Relaxed structures from a DFT study of the reaction O-H* + InMe3 → O-InMe2* + CH4 (first ligand exchange) on hydroxylated monoclinic ZrO2(-111), with 4.5 bridging OH per nm²

They can include metastable forms, forms that only their symmetry keeps from distorting, and reference structures, such as a clean host or a free molecule. Many lattices were held, and may come from another functional. Learned potentials proposed many of the starting structures, and made any amorphous part.

A slab (3 C, 21 H, 1 In, 78 O and 36 Zr atoms), relaxed in r2SCAN+rVV10 with the first 45 atoms held:
139
Lattice="11.9703 0 0 -4.9808 11.1149 0 0 0 27.5" pbc="T T F"
H 0.136 2.003 6.001
H 6.455 5.707 6.001
H 0.808 9.414 6
H 7.439 2.71 6.131
H 1.79 6.416 6.131
H -3.862 10.115 6.135
O -0.314 2.757 6.399
O 6.005 6.461 6.4
O 0.357 10.167 6.4
O 7.946 3.331 6.665
O 2.297 7.037 6.664
O -3.355 10.739 6.665
O 10.665 0.424 7.316
O 5.014 4.129 7.315
O -0.636 7.834 7.316
O 4.15 0.677 7.63
O 8.146 0.699 7.563
Zr 9.684 2.355 7.648
O -1.501 4.382 7.631
O 2.496 4.404 7.561
Zr 4.033 6.059 7.648
O -3.154 8.109 7.562
O 4.819 8.087 7.63
Zr -1.617 9.764 7.648
Zr 3.741 2.632 8.046
Zr -1.91 6.337 8.046
Zr 4.411 10.042 8.046
Zr 6.226 0.108 8.101
Zr 0.575 3.813 8.1
Zr 6.894 7.518 8.101
O 1.75 2.014 8.175
O 8.07 5.719 8.178
O 2.42 9.424 8.178
Zr 0.501 0.4 8.405
Zr 6.821 4.106 8.405
Zr 1.17 7.811 8.405
O 5.89 2.14 8.743
O 0.24 5.845 8.743
O 6.559 9.55 8.743
O -0.659 2.231 9.026
O 5.661 5.936 9.027
O 0.01 9.641 9.027
O 8.57 3.07 9.241
O 2.919 6.775 9.241
O -2.731 10.48 9.24
O 3.804 3.018 9.987
O -1.861 6.717 9.99
O 4.461 10.403 10.002
O 6.69 0.184 10.331
O 1.022 3.894 10.305
O 7.352 7.612 10.318
O 0.241 0.311 10.548
O 6.562 4.014 10.543
O 0.916 7.731 10.545
Zr 5.56 2.028 10.858
Zr -0.104 5.739 10.851
Zr 6.229 9.441 10.852
O 4.25 0.472 11.022
O -1.407 4.169 11.049
O 4.913 7.871 11.045
Zr 6.051 6.037 11.13
Zr -0.283 2.333 11.169
Zr 0.393 9.747 11.177
Zr 8.617 3.539 11.262
Zr 2.961 7.246 11.283
Zr -2.682 10.979 11.261
O 9.729 1.711 11.401
O 4.102 5.434 11.437
O -1.565 9.159 11.403
Zr 8.425 0.141 11.614
Zr 2.769 3.864 11.565
Zr -2.86 7.581 11.599
O 1.78 1.891 11.88
O 8.105 5.573 11.873
O 2.449 9.254 11.928
O 7.297 1.979 12.126
O 1.637 5.689 12.079
O -3.994 9.412 12.125
O 4.548 2.911 12.45
O -1.087 6.674 12.441
O 5.223 10.295 12.47
O -0.253 2.739 13.19
O 6.12 6.551 13.153
O 0.455 10.229 13.2
O 8.966 3.635 13.395
O -2.326 11.11 13.396
O 3.263 7.303 13.483
O 8.088 0.02 13.724
O 2.481 3.772 13.669
O -3.219 7.443 13.702
Zr 1.495 1.793 14.044
Zr 7.868 5.46 14.015
Zr 2.165 9.17 14.078
Zr 7.739 2.068 14.345
O 6.557 3.906 14.272
Zr -3.506 9.513 14.323
O 0.272 0.175 14.357
Zr 4.576 3.312 14.394
Zr 2.016 5.708 14.36
Zr -1.091 6.953 14.423
Zr 5.258 10.651 14.42
O 0.03 5.129 14.531
O 0.956 7.542 14.546
Zr 5.085 7.259 14.682
O -1.469 8.963 14.691
O 5.787 1.527 14.783
O 9.825 1.489 14.806
Zr -1.371 3.521 14.783
O 6.528 8.889 14.843
Zr -0.686 11 14.779
O 4.136 5.36 15.008
O 3.311 1.815 15.124
O -2.375 5.448 15.138
O 3.997 9.081 15.12
O 0.419 2.689 15.745
O 6.738 6.274 15.74
O 1.037 10.053 15.763
O 8.619 3.12 16.025
O -2.561 10.555 16.036
H 0.946 3.4 16.164
H 7.264 6.88 16.274
H 8.171 3.869 16.437
O 1.915 5.132 16.413
H 1.985 0.182 16.474
H 0.9 9.397 16.458
H 2.842 5.007 16.659
H -0.609 7.992 16.748
H -1.269 6.334 17.014
H 3.011 8.344 17.346
C -0.699 7.16 17.457
H 3.881 6.966 18.052
In 1.209 6.37 18.218
C 3.007 7.622 18.168
H -1.318 7.54 18.276
H 3.148 8.18 19.098
H 0.432 3.929 19.197
C 1.038 4.728 19.633
H 2.019 4.317 19.885
H 0.556 5.047 20.561

A slab (3 C, 21 H, 1 In, 78 O and 36 Zr atoms), relaxed in r2SCAN+rVV10 with the first 45 atoms held:
139
Lattice="11.9703 0 0 -4.9808 11.1149 0 0 0 27.5" pbc="T T F"
H 0.136 2.003 6.001
H 6.455 5.707 6.001
H 0.808 9.414 6
H 7.439 2.71 6.131
H 1.79 6.416 6.131
H -3.862 10.115 6.135
O -0.314 2.757 6.399
O 6.005 6.461 6.4
O 0.357 10.167 6.4
O 7.946 3.331 6.665
O 2.297 7.037 6.664
O -3.355 10.739 6.665
O 10.665 0.424 7.316
O 5.014 4.129 7.315
O -0.636 7.834 7.316
O 4.15 0.677 7.63
O 8.146 0.699 7.563
Zr 9.684 2.355 7.648
O -1.501 4.382 7.631
O 2.496 4.404 7.561
Zr 4.033 6.059 7.648
O -3.154 8.109 7.562
O 4.819 8.087 7.63
Zr -1.617 9.764 7.648
Zr 3.741 2.632 8.046
Zr -1.91 6.337 8.046
Zr 4.411 10.042 8.046
Zr 6.226 0.108 8.101
Zr 0.575 3.813 8.1
Zr 6.894 7.518 8.101
O 1.75 2.014 8.175
O 8.07 5.719 8.178
O 2.42 9.424 8.178
Zr 0.501 0.4 8.405
Zr 6.821 4.106 8.405
Zr 1.17 7.811 8.405
O 5.89 2.14 8.743
O 0.24 5.845 8.743
O 6.559 9.55 8.743
O -0.659 2.231 9.026
O 5.661 5.936 9.027
O 0.01 9.641 9.027
O 8.57 3.07 9.241
O 2.919 6.775 9.241
O -2.731 10.48 9.24
O 3.802 3.027 9.992
O -1.853 6.726 9.982
O 4.469 10.421 9.995
O 6.687 0.197 10.321
O 1.031 3.896 10.313
O 7.352 7.609 10.313
O 6.557 4.014 10.541
O 0.911 7.724 10.547
O 0.247 0.319 10.55
Zr -0.092 5.732 10.842
Zr 6.23 9.446 10.848
Zr 5.555 2.031 10.859
O 4.242 0.471 10.995
O -1.407 4.16 11.015
O 4.913 7.875 11.023
Zr 6.042 6.036 11.131
Zr -0.283 2.339 11.175
Zr 0.396 9.749 11.171
Zr 8.618 3.542 11.26
Zr 2.961 7.269 11.283
Zr -2.675 10.977 11.267
O 9.739 1.717 11.42
O 4.099 5.44 11.445
O -1.554 9.142 11.429
Zr 8.419 0.148 11.602
Zr 2.774 3.868 11.584
Zr -2.872 7.57 11.58
O 1.783 1.893 11.893
O 8.095 5.57 11.868
O 2.449 9.281 11.897
O 7.298 1.99 12.121
O 1.646 5.691 12.093
O -3.992 9.411 12.113
O -1.146 6.563 12.427
O 4.538 2.904 12.466
O 5.22 10.292 12.459
O -0.223 2.816 13.203
O 6.121 6.559 13.155
O 0.466 10.32 13.166
O 8.98 3.646 13.397
O -2.305 11.106 13.401
O 3.327 7.341 13.455
O 8.106 0.046 13.709
O 2.475 3.796 13.708
O -3.22 7.448 13.687
Zr 1.535 1.787 14.041
Zr 7.876 5.468 14.011
O 0.89 7.579 14.134
Zr 2.152 9.229 14.087
O 0.282 0.185 14.314
Zr 7.747 2.084 14.344
O 6.561 3.918 14.27
Zr 2.054 5.801 14.327
Zr -3.496 9.518 14.306
Zr 4.576 3.314 14.414
Zr -1.079 6.966 14.368
Zr 5.269 10.666 14.404
Zr 5.079 7.28 14.677
O -1.467 8.942 14.693
O 5.814 1.54 14.822
O 9.835 1.51 14.812
Zr -1.358 3.53 14.79
O 0.139 5.176 14.802
O 6.537 8.899 14.84
Zr -0.615 10.959 14.8
O 4.109 5.34 15.026
O 3.323 1.806 15.145
O -2.345 5.449 15.118
O 4.018 9.121 15.128
O 6.742 6.284 15.744
O 1.018 9.915 15.698
O 0.392 2.584 15.777
O 8.632 3.139 16.031
O -2.574 10.525 16.045
H 7.271 6.92 16.239
H 0.901 3.212 16.302
O 2.239 6.806 16.261
H 8.182 3.893 16.432
H 1.968 0.16 16.465
H 2.933 6.423 16.812
H -0.868 6.594 16.984
H -1.598 8.236 17.149
In 1.133 8.467 17.299
H 6.438 0.827 17.444
C -0.818 7.559 17.503
H 5.877 2.455 17.886
H 3.434 9.701 17.919
C 6.344 1.543 18.262
H -1.005 7.333 18.557
C 2.715 9.19 18.563
H 7.335 1.778 18.65
H 5.728 1.12 19.057
H 3.217 8.365 19.074
H 2.349 9.891 19.314

A slab (3 C, 21 H, 1 In, 78 O and 36 Zr atoms), relaxed in r2SCAN+rVV10 with the first 45 atoms held:
139
Lattice="11.9703 0 0 -4.9808 11.1149 0 0 0 27.5" pbc="T T F"
H 0.136 2.003 6.001
H 6.455 5.707 6.001
H 0.808 9.414 6
H 7.439 2.711 6.131
H 1.79 6.416 6.131
H -3.862 10.115 6.135
O -0.314 2.757 6.399
O 6.005 6.461 6.4
O 0.357 10.167 6.4
O 7.946 3.331 6.665
O 2.297 7.037 6.664
O -3.355 10.739 6.665
O 10.665 0.424 7.316
O 5.014 4.129 7.315
O -0.636 7.834 7.316
O 4.149 0.677 7.63
O 8.146 0.699 7.563
Zr 9.684 2.355 7.648
O -1.501 4.382 7.631
O 2.496 4.404 7.561
Zr 4.033 6.059 7.648
O -3.155 8.109 7.562
O 4.819 8.087 7.63
Zr -1.617 9.764 7.647
Zr 3.741 2.632 8.046
Zr -1.91 6.337 8.046
Zr 4.411 10.042 8.046
Zr 6.226 0.108 8.101
Zr 0.575 3.813 8.1
Zr 6.894 7.518 8.101
O 1.751 2.014 8.175
O 8.07 5.719 8.178
O 2.42 9.424 8.178
Zr 0.501 0.4 8.405
Zr 6.821 4.106 8.405
Zr 1.17 7.811 8.405
O 5.89 2.14 8.743
O 0.24 5.845 8.743
O 6.559 9.55 8.743
O -0.659 2.231 9.026
O 5.661 5.936 9.027
O 0.01 9.641 9.027
O 8.57 3.07 9.241
O 2.919 6.775 9.241
O -2.731 10.48 9.241
O 3.791 3.008 9.983
O -1.859 6.702 9.998
O 4.473 10.429 9.994
O 6.683 0.186 10.311
O 1.024 3.904 10.31
O 7.355 7.599 10.334
O 0.24 0.311 10.545
O 6.568 4.022 10.544
O 0.912 7.723 10.547
Zr 5.56 2.026 10.84
Zr -0.095 5.736 10.849
Zr 6.223 9.449 10.873
O 4.249 0.465 11.039
O -1.411 4.166 11.043
O 4.918 7.88 11.03
Zr -0.277 2.332 11.143
Zr 6.042 6.043 11.172
Zr 0.392 9.745 11.169
Zr 8.611 3.544 11.285
Zr 2.968 7.264 11.262
Zr -2.68 10.954 11.258
O 9.749 1.733 11.444
O 4.084 5.444 11.398
O -1.567 9.126 11.401
Zr 8.434 0.154 11.59
Zr 2.774 3.876 11.575
Zr -2.877 7.558 11.606
O 1.785 1.872 11.863
O 8.097 5.556 11.919
O 2.456 9.29 11.888
O 7.29 1.982 12.094
O 1.648 5.7 12.114
O -3.995 9.398 12.121
O 4.568 2.96 12.414
O -1.101 6.595 12.461
O 5.215 10.322 12.475
O -0.195 2.861 13.168
O 6.086 6.492 13.202
O 0.424 10.161 13.189
O 3.33 7.359 13.396
O -2.313 11.063 13.394
O 8.91 3.623 13.485
O 8.124 0.057 13.7
O 2.45 3.743 13.674
O -3.222 7.438 13.711
Zr 1.559 1.757 14.008
Zr 2.171 9.181 14.03
Zr 7.821 5.472 14.067
O 0.241 0.195 14.227
Zr 2.146 5.792 14.336
O 0.941 7.576 14.328
Zr -3.573 9.482 14.337
Zr 7.704 2.013 14.364
Zr 4.571 3.242 14.365
Zr -1.059 6.958 14.407
Zr 5.246 10.721 14.456
O 5.695 1.422 14.583
O 6.607 3.841 14.571
Zr -1.229 3.567 14.719
O 4.181 5.217 14.797
Zr 4.968 7.277 14.784
O -1.477 8.906 14.801
O 6.463 8.909 14.767
Zr -0.698 10.937 14.777
O 9.781 1.672 14.94
O 0.216 5.188 14.857
O -2.319 5.405 15.09
O 3.974 9.183 15.099
O 3.294 1.778 15.156
O 0.46 2.538 15.714
O 6.682 6.336 15.775
O 1.089 10.054 15.751
O 3.051 6.857 16.042
O -2.686 10.546 16.012
H 1.655 10.723 16.172
H 0.972 3.079 16.324
H 1.835 0.165 16.438
H 6.45 5.602 16.355
O 7.639 1.602 16.451
H 2.606 7.61 16.45
H 11.321 0.353 16.647
H 6.783 1.732 16.872
H 4.991 10.267 16.93
H 9.291 4.286 17.177
H -0.969 3.778 17.268
C 5.603 11.073 17.357
C 10.008 3.669 17.727
In 9.296 1.609 18.009
H 6.166 10.601 18.167
H -1.858 4.149 18.706
H 7.342 0.373 19.524
C 7.924 1.287 19.673
H 7.23 2.125 19.781
H 8.465 1.182 20.617

A slab (3 C, 21 H, 1 In, 78 O and 36 Zr atoms), relaxed in r2SCAN+rVV10 with the first 45 atoms held:
139
Lattice="11.9703 0 0 -4.9808 11.1149 0 0 0 27.5" pbc="T T F"
H 0.136 2.003 6.001
H 6.455 5.707 6.001
H 0.808 9.414 6
H 7.439 2.711 6.131
H 1.79 6.416 6.131
H -3.862 10.115 6.135
O -0.314 2.757 6.399
O 6.005 6.461 6.4
O 0.357 10.167 6.4
O 7.946 3.331 6.665
O 2.297 7.037 6.664
O -3.355 10.739 6.665
O 10.665 0.424 7.316
O 5.014 4.129 7.315
O -0.636 7.834 7.316
O 4.149 0.677 7.63
O 8.146 0.699 7.563
Zr 9.684 2.355 7.648
O -1.501 4.382 7.631
O 2.496 4.404 7.561
Zr 4.033 6.059 7.648
O -3.155 8.109 7.562
O 4.819 8.087 7.63
Zr -1.617 9.764 7.647
Zr 3.741 2.632 8.046
Zr -1.91 6.337 8.046
Zr 4.411 10.042 8.046
Zr 6.226 0.108 8.101
Zr 0.575 3.813 8.1
Zr 6.894 7.518 8.101
O 1.751 2.014 8.175
O 8.07 5.719 8.178
O 2.42 9.424 8.178
Zr 0.501 0.4 8.405
Zr 6.821 4.106 8.405
Zr 1.17 7.811 8.405
O 5.89 2.14 8.743
O 0.24 5.845 8.743
O 6.559 9.55 8.743
O -0.659 2.231 9.026
O 5.661 5.936 9.027
O 0.01 9.641 9.027
O 8.57 3.07 9.241
O 2.919 6.775 9.241
O -2.731 10.48 9.241
O 3.789 2.997 9.996
O -1.845 6.724 9.994
O 4.466 10.424 9.981
O 6.674 0.2 10.312
O 1.035 3.893 10.332
O 7.356 7.596 10.311
O 0.249 0.318 10.545
O 6.562 4.02 10.546
O 0.909 7.722 10.547
Zr 5.554 2.032 10.847
Zr 6.234 9.437 10.838
Zr -0.094 5.741 10.868
O 4.243 0.46 11.048
O -1.401 4.173 11.025
O 4.921 7.874 11.028
Zr -0.281 2.337 11.176
Zr 6.04 6.041 11.169
Zr 0.397 9.745 11.16
Zr 8.618 3.562 11.26
Zr 2.972 7.253 11.255
Zr -2.683 10.955 11.284
O 9.736 1.739 11.403
O 4.084 5.423 11.404
O -1.549 9.14 11.447
Zr 8.426 0.171 11.57
Zr 2.771 3.855 11.602
Zr -2.865 7.562 11.586
O 1.777 1.85 11.921
O 8.106 5.587 11.885
O 2.46 9.285 11.856
O 7.299 2 12.109
O 1.655 5.696 12.118
O -4.004 9.394 12.089
O 5.226 10.349 12.413
O 4.546 2.895 12.451
O -1.105 6.602 12.476
O -0.239 2.797 13.208
O 6.082 6.471 13.191
O 0.475 10.253 13.191
O 8.981 3.663 13.393
O 3.349 7.365 13.389
O -2.362 11.032 13.498
O 8.102 0.044 13.668
O 2.431 3.744 13.707
O -3.178 7.468 13.701
Zr 7.83 5.479 14.027
Zr 2.234 9.175 14.003
Zr 1.5 1.761 14.067
O 0.918 7.6 14.208
Zr 7.789 2.092 14.322
O 6.587 3.881 14.312
Zr 2.091 5.788 14.324
Zr -3.592 9.434 14.343
Zr 4.587 3.261 14.394
Zr -1.06 7.012 14.446
Zr 5.242 10.663 14.361
O 0.272 0.145 14.455
O 6.381 8.843 14.618
O 5.856 1.494 14.835
O 9.827 1.525 14.78
Zr -1.356 3.56 14.796
O 0.168 5.22 14.837
O 4.174 5.209 14.807
Zr 4.96 7.245 14.776
Zr -0.561 10.981 14.772
O -1.516 9.057 14.94
O 3.316 1.724 15.106
O -2.333 5.474 15.102
O 3.972 9.19 15.152
O 1.156 9.929 15.708
O 0.373 2.616 15.775
O 6.74 6.342 15.757
O 8.68 3.151 16.034
O 2.966 6.85 16.013
H 7.284 7.01 16.201
H 0.878 3.204 16.347
H 8.229 3.904 16.438
H 2.513 7.597 16.423
H 1.626 10.397 16.404
O -3.6 9.242 16.457
H 0.114 7.696 16.652
H 4.871 0.739 16.91
H 7.558 9.448 16.93
H -1.368 6.702 17.002
C -0.683 7.478 17.373
C 4.114 0.238 17.531
H 3.315 0.969 17.675
In -1.796 9.31 17.776
H -0.206 7.045 18.256
H 4.641 0.146 18.492
H -3.57 10.478 19.543
C -2.961 9.572 19.605
H -3.625 8.721 19.78
H -2.309 9.668 20.478

A slab (3 C, 21 H, 1 In, 78 O and 36 Zr atoms), relaxed in r2SCAN+rVV10 with the first 45 atoms held:
139
Lattice="11.9703 0 0 -4.9808 11.1149 0 0 0 27.5" pbc="T T F"
H 0.136 2.003 6.001
H 6.455 5.707 6.001
H 0.808 9.414 6
H 7.439 2.711 6.131
H 1.79 6.416 6.131
H -3.862 10.115 6.135
O -0.314 2.757 6.399
O 6.005 6.461 6.4
O 0.357 10.167 6.4
O 7.946 3.331 6.665
O 2.297 7.037 6.664
O -3.355 10.739 6.665
O 10.665 0.424 7.316
O 5.014 4.129 7.315
O -0.636 7.834 7.316
O 4.149 0.677 7.63
O 8.146 0.699 7.563
Zr 9.684 2.355 7.648
O -1.501 4.382 7.631
O 2.496 4.404 7.561
Zr 4.033 6.059 7.648
O -3.155 8.109 7.562
O 4.819 8.087 7.63
Zr -1.617 9.764 7.647
Zr 3.741 2.632 8.046
Zr -1.91 6.337 8.046
Zr 4.411 10.042 8.046
Zr 6.226 0.108 8.101
Zr 0.575 3.813 8.1
Zr 6.894 7.518 8.101
O 1.751 2.014 8.175
O 8.07 5.719 8.178
O 2.42 9.424 8.178
Zr 0.501 0.4 8.405
Zr 6.821 4.106 8.405
Zr 1.17 7.811 8.405
O 5.89 2.14 8.743
O 0.24 5.845 8.743
O 6.559 9.55 8.743
O -0.659 2.231 9.026
O 5.661 5.936 9.027
O 0.01 9.641 9.027
O 8.57 3.07 9.241
O 2.919 6.775 9.241
O -2.731 10.48 9.241
O 3.788 3.012 9.99
O -1.858 6.697 10.001
O 4.476 10.428 9.986
O 6.674 0.189 10.305
O 1.031 3.906 10.317
O 7.361 7.593 10.33
O 0.244 0.309 10.543
O 6.568 4.027 10.544
O 0.912 7.721 10.548
Zr 5.546 2.036 10.852
Zr -0.09 5.735 10.851
Zr 6.235 9.438 10.858
O 4.246 0.464 11.05
O -1.407 4.165 11.044
O 4.921 7.882 11.022
Zr -0.271 2.33 11.131
Zr 6.042 6.042 11.177
Zr 0.391 9.743 11.168
Zr 8.612 3.543 11.283
Zr 2.97 7.274 11.262
Zr -2.68 10.949 11.263
O 9.753 1.73 11.438
O 4.085 5.453 11.403
O -1.57 9.121 11.4
Zr 8.423 0.159 11.563
Zr 2.785 3.875 11.6
Zr -2.875 7.551 11.614
O 1.786 1.868 11.874
O 8.101 5.549 11.928
O 2.452 9.3 11.879
O 7.289 1.985 12.077
O 1.657 5.706 12.125
O -4.001 9.389 12.125
O 4.562 2.97 12.441
O 5.221 10.32 12.448
O -1.094 6.592 12.467
O -0.197 2.847 13.154
O 6.108 6.525 13.199
O 0.42 10.146 13.189
O 3.328 7.405 13.396
O -2.332 11.044 13.396
O 8.917 3.598 13.482
O 8.132 0.064 13.665
O 2.433 3.737 13.704
O -3.212 7.431 13.723
Zr 1.552 1.754 14.017
Zr 2.167 9.202 14.043
Zr 7.82 5.465 14.077
O 0.239 0.2 14.271
Zr 2.15 5.809 14.324
Zr -3.56 9.477 14.346
Zr 7.67 2.002 14.352
Zr 4.561 3.246 14.422
Zr -1.056 6.948 14.416
O 0.946 7.585 14.359
Zr 5.246 10.721 14.393
O 5.681 1.424 14.52
O 6.61 3.836 14.547
Zr -1.228 3.555 14.683
O 4.186 5.258 14.688
O 0.213 5.184 14.843
Zr 4.97 7.294 14.778
O -1.472 8.899 14.804
O 6.459 8.936 14.784
Zr -0.695 10.929 14.781
O 9.786 1.652 15.003
O 3.279 1.742 15.14
O -2.316 5.38 15.111
O 3.982 9.225 15.123
O 0.418 2.567 15.742
O 1.092 10.1 15.744
O 6.689 6.344 15.764
O 3.096 6.848 16.038
O -2.679 10.528 16.026
H 1.617 10.815 16.16
H 0.937 3.17 16.286
H 1.854 0.16 16.441
O 7.555 1.414 16.401
H 6.543 5.674 16.445
H 2.662 7.591 16.477
H 8.479 1.28 16.655
H 4.978 4.335 16.76
H 4.382 2.652 17.008
H 8.656 4.747 17.311
C 4.944 3.485 17.45
H 9.537 3.287 17.804
C 8.695 3.948 18.055
In 6.881 2.72 18.168
H 4.339 3.823 18.298
H 8.932 4.405 19.019
H 6.05 0.341 19.254
C 6.732 1.113 19.623
H 7.707 0.652 19.802
H 6.347 1.468 20.582

A slab (3 C, 21 H, 1 In, 78 O and 36 Zr atoms), relaxed in r2SCAN+rVV10 with the first 45 atoms held:
139
Lattice="11.9703 0 0 -4.9808 11.1149 0 0 0 27.5" pbc="T T F"
H 0.136 2.003 6.001
H 6.455 5.707 6.001
H 0.808 9.414 6
H 7.439 2.71 6.131
H 1.79 6.416 6.131
H -3.862 10.115 6.135
O -0.314 2.757 6.399
O 6.005 6.461 6.4
O 0.357 10.167 6.4
O 7.946 3.331 6.665
O 2.297 7.037 6.664
O -3.355 10.739 6.665
O 10.665 0.424 7.316
O 5.014 4.129 7.315
O -0.636 7.834 7.316
O 4.15 0.677 7.63
O 8.146 0.699 7.563
Zr 9.684 2.355 7.648
O -1.501 4.382 7.631
O 2.496 4.404 7.561
Zr 4.033 6.059 7.648
O -3.154 8.109 7.562
O 4.819 8.087 7.63
Zr -1.617 9.764 7.648
Zr 3.741 2.632 8.046
Zr -1.91 6.337 8.046
Zr 4.411 10.042 8.046
Zr 6.226 0.108 8.101
Zr 0.575 3.813 8.1
Zr 6.894 7.518 8.101
O 1.75 2.014 8.175
O 8.07 5.719 8.178
O 2.42 9.424 8.178
Zr 0.501 0.4 8.405
Zr 6.821 4.106 8.405
Zr 1.17 7.811 8.405
O 5.89 2.14 8.743
O 0.24 5.845 8.743
O 6.559 9.55 8.743
O -0.659 2.231 9.026
O 5.661 5.936 9.027
O 0.01 9.641 9.027
O 8.57 3.07 9.241
O 2.919 6.775 9.241
O -2.731 10.48 9.24
O 3.796 3.014 9.989
O -1.85 6.719 9.994
O 4.468 10.419 9.989
O 6.683 0.194 10.315
O 1.031 3.903 10.321
O 7.36 7.609 10.324
O 0.243 0.312 10.546
O 6.56 4.02 10.547
O 0.91 7.725 10.547
Zr 5.559 2.032 10.845
Zr 6.232 9.44 10.844
Zr -0.093 5.739 10.858
O 4.244 0.463 11.01
O -1.408 4.169 11.017
O 4.919 7.874 11.015
Zr -0.287 2.342 11.168
Zr 6.04 6.047 11.175
Zr 0.391 9.747 11.163
Zr 8.614 3.556 11.266
Zr 2.971 7.259 11.265
Zr -2.679 10.97 11.26
O 9.738 1.725 11.414
O 4.093 5.43 11.42
O -1.557 9.141 11.427
Zr 8.424 0.159 11.585
Zr 2.771 3.865 11.585
Zr -2.862 7.558 11.599
O 1.772 1.877 11.881
O 8.095 5.579 11.889
O 2.449 9.283 11.882
O 7.297 1.989 12.111
O 1.655 5.701 12.112
O -3.993 9.405 12.122
O 4.532 2.876 12.445
O 5.217 10.302 12.44
O -1.11 6.586 12.467
O -0.234 2.824 13.197
O 6.087 6.531 13.203
O 0.462 10.271 13.183
O 8.984 3.649 13.395
O 3.347 7.372 13.399
O -2.323 11.09 13.409
O 8.098 0.044 13.69
O 2.44 3.754 13.69
O -3.212 7.45 13.704
Zr 1.518 1.793 14.024
Zr 7.835 5.481 14.034
Zr 2.206 9.187 14.025
O 0.931 7.595 14.237
O 0.277 0.177 14.306
Zr 7.765 2.083 14.329
O 6.579 3.873 14.257
Zr 2.103 5.793 14.33
Zr -3.545 9.488 14.291
Zr 4.591 3.266 14.384
Zr -1.055 6.972 14.434
Zr 5.268 10.668 14.383
O -1.48 8.967 14.736
Zr -0.651 10.977 14.747
O 9.835 1.515 14.796
Zr -1.358 3.538 14.791
O 0.187 5.19 14.849
O 4.177 5.221 14.795
Zr 4.969 7.246 14.8
O 6.5 8.897 14.825
O 5.834 1.488 14.856
O 3.315 1.757 15.124
O -2.338 5.444 15.106
O 3.991 9.176 15.13
O 0.389 2.573 15.768
O 6.702 6.261 15.762
O 1.045 9.966 15.756
O 8.642 3.131 16.033
O 2.987 6.844 16.028
O -2.644 10.507 16.113
H 0.89 3.201 16.3
H 1.545 10.543 16.344
H 8.187 3.879 16.441
H 7.173 6.822 16.392
H 1.886 0.163 16.488
H 2.528 7.577 16.456
H -0.095 7.934 16.679
H -1.42 6.692 16.91
H 7.085 8.75 17.326
C -0.856 7.524 17.353
In -2.216 9.134 17.985
H -0.325 7.089 18.205
C 7.669 8.496 18.218
H 7.601 7.418 18.397
H 4.528 0.052 18.579
H 2.912 0.533 19.127
H 7.194 8.996 19.067
C -1.363 10.814 19.074
H -1.096 10.534 20.096

A slab (12 H, 78 O and 36 Zr atoms), relaxed in r2SCAN+rVV10 with the first 45 atoms held:
126
Lattice="11.9703 0 0 -4.9808 11.1149 0 0 0 27.5" pbc="T T F"
H 0.136 2.003 6.001
H 6.455 5.707 6.001
H 0.808 9.414 6
H 7.439 2.71 6.131
H 1.79 6.416 6.131
H -3.862 10.115 6.135
O -0.314 2.757 6.399
O 6.005 6.461 6.4
O 0.357 10.167 6.4
O 7.946 3.331 6.665
O 2.297 7.037 6.664
O -3.355 10.739 6.665
O 10.665 0.424 7.316
O 5.014 4.129 7.315
O -0.636 7.834 7.316
O 4.15 0.677 7.63
O 8.146 0.699 7.563
Zr 9.684 2.355 7.648
O -1.501 4.382 7.631
O 2.496 4.404 7.561
Zr 4.033 6.059 7.648
O -3.154 8.109 7.562
O 4.819 8.087 7.63
Zr -1.617 9.764 7.648
Zr 3.741 2.632 8.046
Zr -1.91 6.337 8.046
Zr 4.411 10.042 8.046
Zr 6.226 0.108 8.101
Zr 0.575 3.813 8.1
Zr 6.894 7.518 8.101
O 1.75 2.014 8.175
O 8.07 5.719 8.178
O 2.42 9.424 8.178
Zr 0.501 0.4 8.405
Zr 6.821 4.106 8.405
Zr 1.17 7.811 8.405
O 5.89 2.14 8.743
O 0.24 5.845 8.743
O 6.559 9.55 8.743
O -0.659 2.231 9.026
O 5.661 5.936 9.027
O 0.01 9.641 9.027
O 8.57 3.07 9.241
O 2.919 6.775 9.241
O -2.731 10.48 9.24
O 3.805 3.017 9.989
O -1.862 6.717 9.982
O 4.459 10.403 10.004
O 6.69 0.185 10.337
O 1.025 3.885 10.302
O 7.347 7.612 10.31
O 0.241 0.312 10.548
O 6.564 4.012 10.543
O 0.918 7.735 10.541
Zr -0.092 5.733 10.841
Zr 5.559 2.031 10.861
Zr 6.223 9.442 10.852
O 4.251 0.472 11.03
O -1.402 4.169 11.052
Zr 6.052 6.034 11.127
O 4.913 7.87 11.053
Zr -0.281 2.331 11.172
Zr 0.392 9.747 11.178
Zr 8.62 3.539 11.262
Zr 2.957 7.242 11.287
Zr -2.684 10.979 11.263
O 9.727 1.71 11.403
O 4.107 5.435 11.439
O -1.569 9.162 11.4
Zr 8.424 0.14 11.621
Zr 2.771 3.869 11.572
Zr -2.871 7.587 11.578
O 1.784 1.888 11.889
O 8.11 5.573 11.869
O 2.445 9.253 11.937
O 7.301 1.981 12.135
O 1.641 5.689 12.059
O -4 9.414 12.12
O -1.083 6.695 12.406
O 4.557 2.917 12.456
O 5.218 10.292 12.478
O 6.135 6.55 13.147
O -0.257 2.72 13.191
O 0.438 10.202 13.21
O 8.976 3.651 13.402
O -2.322 11.088 13.403
O 3.252 7.302 13.494
O 8.08 0.012 13.736
O 2.488 3.774 13.671
O -3.207 7.449 13.68
Zr 1.493 1.795 14.05
Zr 7.879 5.466 14.019
Zr 2.165 9.164 14.086
Zr 7.741 2.072 14.348
O 6.565 3.91 14.28
Zr -3.504 9.511 14.332
O 0.271 0.174 14.364
Zr 4.576 3.318 14.402
Zr 2.015 5.693 14.424
Zr -1.083 6.948 14.366
Zr 5.257 10.649 14.427
O 0.013 5.121 14.455
O 0.948 7.544 14.596
Zr 5.084 7.25 14.664
O 5.793 1.523 14.792
O 9.82 1.488 14.809
Zr -1.363 3.53 14.786
O -1.476 8.935 14.784
O 6.533 8.888 14.846
Zr -0.687 10.997 14.79
O 4.155 5.368 15.016
O 3.317 1.812 15.12
O 3.998 9.071 15.145
O -2.36 5.488 15.166
O 0.427 2.713 15.739
O 6.747 6.284 15.739
O 1.019 10.045 15.784
O 8.632 3.136 16.026
O -2.582 10.578 16.045
H 0.948 3.455 16.133
H 7.273 6.92 16.237
H 8.188 3.889 16.434
O 1.817 5.081 16.369
H 0.775 9.306 16.353
H 1.96 0.219 16.455
H 2.646 5.026 16.856
